Relaxed structures from a DFT study of Zr on Hf's site in HfO2 (P21/c)

They can include metastable forms and reference structures, such as a clean host or a free molecule. Learned potentials proposed many of the starting structures, and made any amorphous part.

A periodic cell (Hf47O96Zr), relaxed in HSE06:
144
Lattice="-4.2489 10.3633 -5.2169 4.2489 10.3633 5.2169 11.0918 -5.1816 -5.2374" pbc="T T T"
Hf 7.737 5.397 -8.931
O 6.17 6.516 -7.955
O 6.652 3.846 -7.73
O 6.651 9.029 -7.73
O 8.48 0.87 -7.042
O 3.368 6.046 -7.036
O 8.48 6.053 -7.042
O 8.48 11.234 -7.043
Hf 5.088 4.963 -6.755
Hf 5.087 10.15 -6.755
Hf 7.306 2.374 -6.319
Zr 2.195 7.555 -6.317
Hf 7.305 7.557 -6.318
O 9.022 -1.72 -6.037
O 3.91 3.461 -6.031
O 9.023 3.462 -6.037
O -1.206 8.643 -6.025
O 3.913 8.644 -6.028
O 9.023 8.643 -6.038
O 10.851 -3.925 -5.35
O 10.852 6.438 -5.351
O 10.851 11.619 -5.351
O 5.738 1.256 -5.344
O 10.851 1.256 -5.35
O 0.622 6.435 -5.333
O 5.738 6.438 -5.343
O 0.624 11.623 -5.338
O 5.738 11.62 -5.344
O 6.22 3.925 -5.118
O 1.097 9.114 -5.108
O 6.221 9.107 -5.118
O 8.049 1.719 -4.431
O 2.937 6.899 -4.419
O 8.048 6.901 -4.431
O -2.179 12.083 -4.417
O 2.934 12.083 -4.424
O 8.048 12.083 -4.431
Hf 9.766 13.169 -4.15
Hf 9.765 -2.376 -4.149
Hf 4.651 2.806 -4.143
Hf 9.766 2.807 -4.15
Hf -0.462 7.989 -4.136
Hf 4.653 7.988 -4.141
Hf 9.766 7.988 -4.15
Hf -0.462 13.17 -4.136
Hf 4.651 13.169 -4.143
Hf 6.872 0.216 -3.707
Hf 11.987 0.215 -3.714
Hf 1.758 5.397 -3.699
Hf 6.873 5.397 -3.707
Hf 11.986 5.397 -3.714
Hf 1.758 10.58 -3.7
Hf 6.873 10.579 -3.707
Hf 11.987 10.579 -3.714
Hf 6.873 15.758 -3.709
O 8.589 -0.872 -3.424
O 3.476 4.31 -3.418
O 8.59 4.311 -3.426
O -1.638 9.492 -3.411
O 3.476 9.492 -3.419
O 8.59 9.492 -3.426
O 3.475 14.672 -3.418
O 8.592 14.672 -3.427
O 5.306 1.336 -2.732
O 10.419 1.334 -2.738
O 0.192 6.517 -2.723
O 5.307 6.516 -2.731
O 10.42 6.516 -2.739
O 0.192 11.698 -2.725
O 5.306 11.697 -2.732
O 10.42 11.697 -2.738
O 5.304 16.875 -2.737
O 5.781 -1.329 -2.51
O 0.672 3.847 -2.499
O 5.786 3.848 -2.506
O 10.9 3.847 -2.513
O 0.672 9.029 -2.498
O 5.786 9.029 -2.506
O 10.9 9.028 -2.513
O 0.673 14.21 -2.5
O 5.786 14.21 -2.507
O 2.501 0.872 -1.812
O 7.616 0.87 -1.818
O 2.501 6.052 -1.811
O 7.616 6.053 -1.819
O 12.729 6.052 -1.825
O 2.502 11.235 -1.811
O 7.616 11.234 -1.819
O 2.502 16.416 -1.812
Hf 4.218 -0.214 -1.53
Hf -0.894 4.966 -1.524
Hf 4.219 4.966 -1.531
Hf 9.333 4.966 -1.538
Hf -0.894 10.148 -1.524
Hf 4.219 10.148 -1.531
Hf 9.333 10.148 -1.538
Hf -0.894 15.329 -1.524
Hf 4.219 15.329 -1.531
Hf 1.326 2.376 -1.088
Hf 6.44 2.376 -1.095
Hf 11.555 2.375 -1.102
Hf 1.326 7.557 -1.088
Hf 6.44 7.557 -1.095
Hf 11.554 7.557 -1.102
Hf 1.326 12.739 -1.088
Hf 6.44 12.738 -1.095
Hf 1.327 17.92 -1.088
O 3.044 3.462 -0.807
O 8.158 3.462 -0.814
O 13.272 3.461 -0.821
O 3.044 8.644 -0.807
O 8.157 8.644 -0.814
O 3.044 13.826 -0.807
O 4.873 6.438 -0.12
O 9.987 6.438 -0.128
O 4.873 11.62 -0.12
O 0.24 3.925 0.113
O 5.354 3.926 0.105
O 10.468 3.925 0.099
O 0.24 9.107 0.113
O 5.354 9.107 0.105
O 10.468 9.107 0.098
O 0.241 14.288 0.113
O 5.355 14.287 0.105
O 0.241 19.47 0.112
O 2.069 6.902 0.801
O 7.183 6.901 0.792
O 12.296 6.901 0.788
O 2.069 12.083 0.8
O 7.183 12.082 0.793
O 2.069 17.265 0.8
Hf 3.787 7.988 1.081
Hf 8.9 7.989 1.073
Hf 3.787 13.17 1.081
Hf 6.008 5.397 1.517
Hf 6.007 10.579 1.517
O 2.612 4.311 1.804
O 2.612 9.493 1.805
O 7.722 9.491 1.798
O 2.612 14.674 1.805
O 4.441 6.516 2.492
O 4.44 11.698 2.492
O 4.921 9.029 2.717
Hf 3.355 10.148 3.693

A periodic cell (Hf47O96Zr, charge -1, net moment 1 μB), relaxed in HSE06:
144
Lattice="-4.2489 10.3633 -5.2169 4.2489 10.3633 5.2169 11.0918 -5.1816 -5.2374" pbc="T T T"
Hf 7.718 5.401 -8.942
O 6.161 6.523 -7.914
O 6.645 3.847 -7.729
O 6.653 9.033 -7.718
O 8.479 0.875 -7.045
O 3.358 6.044 -7.023
O 8.474 6.047 -7.034
O 8.48 11.235 -7.036
Hf 5.082 10.15 -6.753
Hf 5.085 4.972 -6.75
Hf 7.305 2.374 -6.322
Hf 2.189 7.557 -6.307
Hf 7.301 7.553 -6.313
O 9.009 -1.708 -6.031
O 3.913 3.459 -6.036
O 9.022 3.464 -6.039
O -1.196 8.636 -6.029
O 3.91 8.639 -6.028
O 9.023 8.64 -6.039
O 5.739 1.259 -5.351
O 10.848 1.274 -5.357
O 10.85 6.441 -5.352
O 10.851 11.615 -5.351
O 10.693 -3.929 -5.256
O 0.623 6.431 -5.335
O 5.733 6.436 -5.326
O 0.63 11.611 -5.333
O 5.744 11.622 -5.346
O 6.219 3.927 -5.116
O 1.112 9.099 -5.105
O 6.215 9.106 -5.112
O 8.048 1.725 -4.432
O 2.929 6.902 -4.415
O 8.046 6.903 -4.423
O -2.2 12.093 -4.377
O 2.939 12.081 -4.423
O 8.046 12.089 -4.427
Hf 9.769 2.809 -4.153
Hf 9.765 13.177 -4.152
Hf 9.769 -2.37 -4.14
Hf 4.651 2.806 -4.144
Hf -0.464 7.993 -4.137
Hf 4.647 7.985 -4.136
Hf 9.768 7.984 -4.15
Hf -0.471 13.172 -4.148
Hf 4.655 13.17 -4.147
Hf 6.876 0.216 -3.708
Hf 11.98 0.22 -3.717
Hf 1.748 5.386 -3.694
Hf 6.867 5.397 -3.7
Hf 12.001 5.398 -3.704
Hf 1.756 10.579 -3.702
Hf 6.873 10.578 -3.711
Hf 11.984 10.579 -3.714
Hf 6.874 15.766 -3.706
O 8.584 -0.855 -3.413
O 3.477 4.311 -3.421
O 8.59 4.312 -3.428
O -1.641 9.494 -3.416
O 3.477 9.494 -3.417
O 8.593 9.496 -3.435
O 3.479 14.672 -3.421
O 8.59 14.685 -3.425
O 5.325 1.338 -2.741
O 10.42 1.34 -2.74
O 0.189 6.524 -2.725
O 5.306 6.521 -2.725
O 10.419 6.513 -2.74
O 0.194 11.697 -2.725
O 5.307 11.697 -2.738
O 10.417 11.698 -2.741
O 5.302 16.876 -2.73
O 5.798 -1.342 -2.513
O 5.788 3.848 -2.505
O 10.902 3.848 -2.514
O 0.649 3.858 -2.529
O 0.672 9.033 -2.499
O 5.787 9.031 -2.505
O 10.895 9.026 -2.515
O 0.67 14.211 -2.5
O 5.786 14.208 -2.512
O 2.573 0.87 -1.879
O 7.616 0.874 -1.811
O 2.493 6.046 -1.805
O 7.614 6.047 -1.816
O 12.735 6.061 -1.823
O 2.505 11.237 -1.813
O 7.615 11.229 -1.824
O 2.503 16.411 -1.812
Hf 4.221 -0.215 -1.55
Hf 4.207 4.946 -1.52
Hf -0.89 4.958 -1.524
Hf 9.335 4.965 -1.541
Hf 4.222 10.149 -1.529
Hf 9.333 10.145 -1.54
Hf -0.9 10.153 -1.528
Hf -0.896 15.328 -1.525
Hf 4.221 15.327 -1.532
Zr 1.284 2.314 -1.055
Hf 6.436 2.375 -1.093
Hf 11.568 2.385 -1.102
Hf 1.325 7.559 -1.089
Hf 6.434 7.553 -1.093
Hf 11.561 7.555 -1.098
Hf 1.326 12.738 -1.089
Hf 6.443 12.738 -1.102
Hf 1.329 17.922 -1.088
O 3.08 3.441 -0.8
O 8.162 3.459 -0.817
O 13.282 3.466 -0.819
O 3.045 8.646 -0.807
O 8.16 8.633 -0.829
O 3.044 13.827 -0.807
O 4.87 6.431 -0.115
O 9.98 6.433 -0.133
O 4.881 11.621 -0.129
O 5.378 3.924 0.114
O 10.471 3.928 0.097
O 0.213 3.963 0.127
O 0.241 9.114 0.113
O 5.355 9.102 0.101
O 10.461 9.115 0.093
O 0.239 14.286 0.111
O 5.362 14.284 0.094
O 0.251 19.445 0.117
O 2.067 6.907 0.801
O 7.185 6.896 0.79
O 12.254 6.939 0.813
O 2.07 12.082 0.796
O 7.194 12.081 0.77
O 2.074 17.259 0.798
Hf 3.787 7.994 1.087
Hf 8.911 7.979 1.065
Hf 3.793 13.173 1.087
Hf 6.007 5.397 1.517
Hf 6.027 10.58 1.517
O 2.609 4.318 1.805
O 2.616 9.487 1.813
O 7.743 9.478 1.77
O 2.589 14.663 1.808
O 4.44 6.517 2.495
O 4.422 11.678 2.464
O 4.944 9.026 2.713
Hf 3.402 10.174 3.707

A periodic cell (Hf47O96Zr), relaxed in HSE06:
144
Lattice="-4.2489 10.3633 -5.2169 4.2489 10.3633 5.2169 11.0918 -5.1816 -5.2374" pbc="T T T"
Hf 7.735 5.396 -8.93
O 6.17 6.516 -7.954
O 6.65 3.847 -7.73
O 6.65 9.028 -7.729
O 8.478 0.871 -7.043
O 3.366 6.051 -7.036
O 8.479 6.051 -7.041
O 8.479 11.234 -7.042
Hf 5.084 4.965 -6.754
Hf 5.083 10.147 -6.754
Hf 7.304 2.375 -6.319
Hf 2.191 7.555 -6.312
Hf 7.304 7.556 -6.319
O 9.021 -1.721 -6.038
O 3.908 3.461 -6.03
O 9.021 3.462 -6.037
O -1.204 8.642 -6.025
O 3.908 8.643 -6.031
O 9.021 8.643 -6.038
O 10.85 1.26 -5.351
O 10.85 6.438 -5.351
O 10.851 11.619 -5.351
O 10.848 -3.929 -5.347
O 5.737 1.256 -5.344
O 0.624 6.437 -5.337
O 5.737 6.437 -5.343
O 0.624 11.618 -5.337
O 5.737 11.619 -5.344
O 6.218 3.925 -5.118
O 1.105 9.105 -5.111
O 6.218 9.106 -5.117
O 8.047 1.719 -4.431
O 2.934 6.9 -4.424
O 8.047 6.901 -4.43
O -2.177 12.079 -4.412
O 2.934 12.082 -4.424
O 8.047 12.083 -4.431
Hf 9.765 2.806 -4.15
Hf 9.764 -2.375 -4.149
Hf 4.651 2.805 -4.143
Hf -0.463 7.987 -4.136
Hf 4.652 7.988 -4.143
Hf 9.765 7.987 -4.15
Hf -0.462 13.169 -4.134
Hf 4.651 13.169 -4.143
Hf 9.765 13.169 -4.15
Hf 6.872 0.215 -3.707
Hf 11.984 0.216 -3.713
Hf 1.758 5.397 -3.701
Hf 6.872 5.396 -3.707
Hf 11.985 5.396 -3.714
Hf 1.759 10.578 -3.7
Hf 6.872 10.578 -3.707
Hf 11.985 10.578 -3.714
Hf 6.872 15.76 -3.707
O 8.589 -0.872 -3.425
O 3.475 4.309 -3.418
O 8.589 4.31 -3.426
O -1.638 9.49 -3.412
O 3.476 9.491 -3.419
O 8.589 9.492 -3.426
O 3.476 14.673 -3.419
O 8.59 14.673 -3.426
O 5.305 1.333 -2.731
O 10.418 1.334 -2.738
O 0.192 6.517 -2.725
O 5.305 6.515 -2.731
O 10.419 6.515 -2.739
O 0.192 11.697 -2.724
O 5.305 11.697 -2.732
O 10.418 11.697 -2.738
O 5.306 16.878 -2.732
O 5.787 -1.336 -2.506
O 5.785 3.846 -2.507
O 10.899 3.846 -2.513
O 0.667 3.852 -2.504
O 0.672 9.029 -2.5
O 5.786 9.028 -2.506
O 10.898 9.028 -2.513
O 0.672 14.21 -2.5
O 5.786 14.209 -2.507
O 2.503 0.864 -1.813
O 7.614 0.87 -1.819
O 2.501 6.051 -1.812
O 7.615 6.051 -1.819
O 12.729 6.052 -1.826
O 2.502 11.234 -1.813
O 7.615 11.233 -1.818
O 2.502 16.415 -1.812
Hf 4.223 -0.22 -1.531
Hf -0.897 4.967 -1.523
Hf 4.221 4.968 -1.532
Hf 9.332 4.965 -1.538
Hf -0.895 10.147 -1.524
Hf 4.219 10.147 -1.532
Hf 9.332 10.147 -1.538
Hf -0.895 15.329 -1.524
Hf 4.219 15.329 -1.531
Zr 1.33 2.373 -1.093
Hf 6.439 2.375 -1.095
Hf 11.553 2.375 -1.102
Hf 1.326 7.557 -1.089
Hf 6.44 7.556 -1.095
Hf 11.553 7.556 -1.102
Hf 1.326 12.738 -1.088
Hf 6.439 12.738 -1.095
Hf 1.326 17.919 -1.088
O 3.048 3.462 -0.804
O 8.157 3.461 -0.814
O 13.27 3.462 -0.82
O 3.044 8.643 -0.807
O 8.158 8.642 -0.815
O 3.043 13.825 -0.807
O 4.873 6.438 -0.12
O 9.986 6.437 -0.127
O 4.873 11.619 -0.122
O 0.232 3.932 0.116
O 5.356 3.925 0.106
O 10.467 3.925 0.099
O 0.24 9.107 0.112
O 5.354 9.105 0.105
O 10.467 9.106 0.099
O 0.239 14.288 0.112
O 5.354 14.287 0.105
O 0.241 19.468 0.112
O 2.069 6.9 0.799
O 7.183 6.9 0.792
O 12.295 6.901 0.786
O 2.069 12.081 0.799
O 7.182 12.082 0.794
O 2.069 17.263 0.799
Hf 3.786 7.987 1.081
Hf 8.901 7.986 1.073
Hf 3.785 13.17 1.08
Hf 6.008 5.396 1.517
Hf 6.008 10.575 1.514
O 2.61 4.31 1.805
O 2.61 9.49 1.805
O 7.726 9.49 1.797
O 2.608 14.672 1.805
O 4.441 6.515 2.492
O 4.438 11.693 2.486
O 4.921 9.027 2.717
Hf 3.354 10.146 3.692
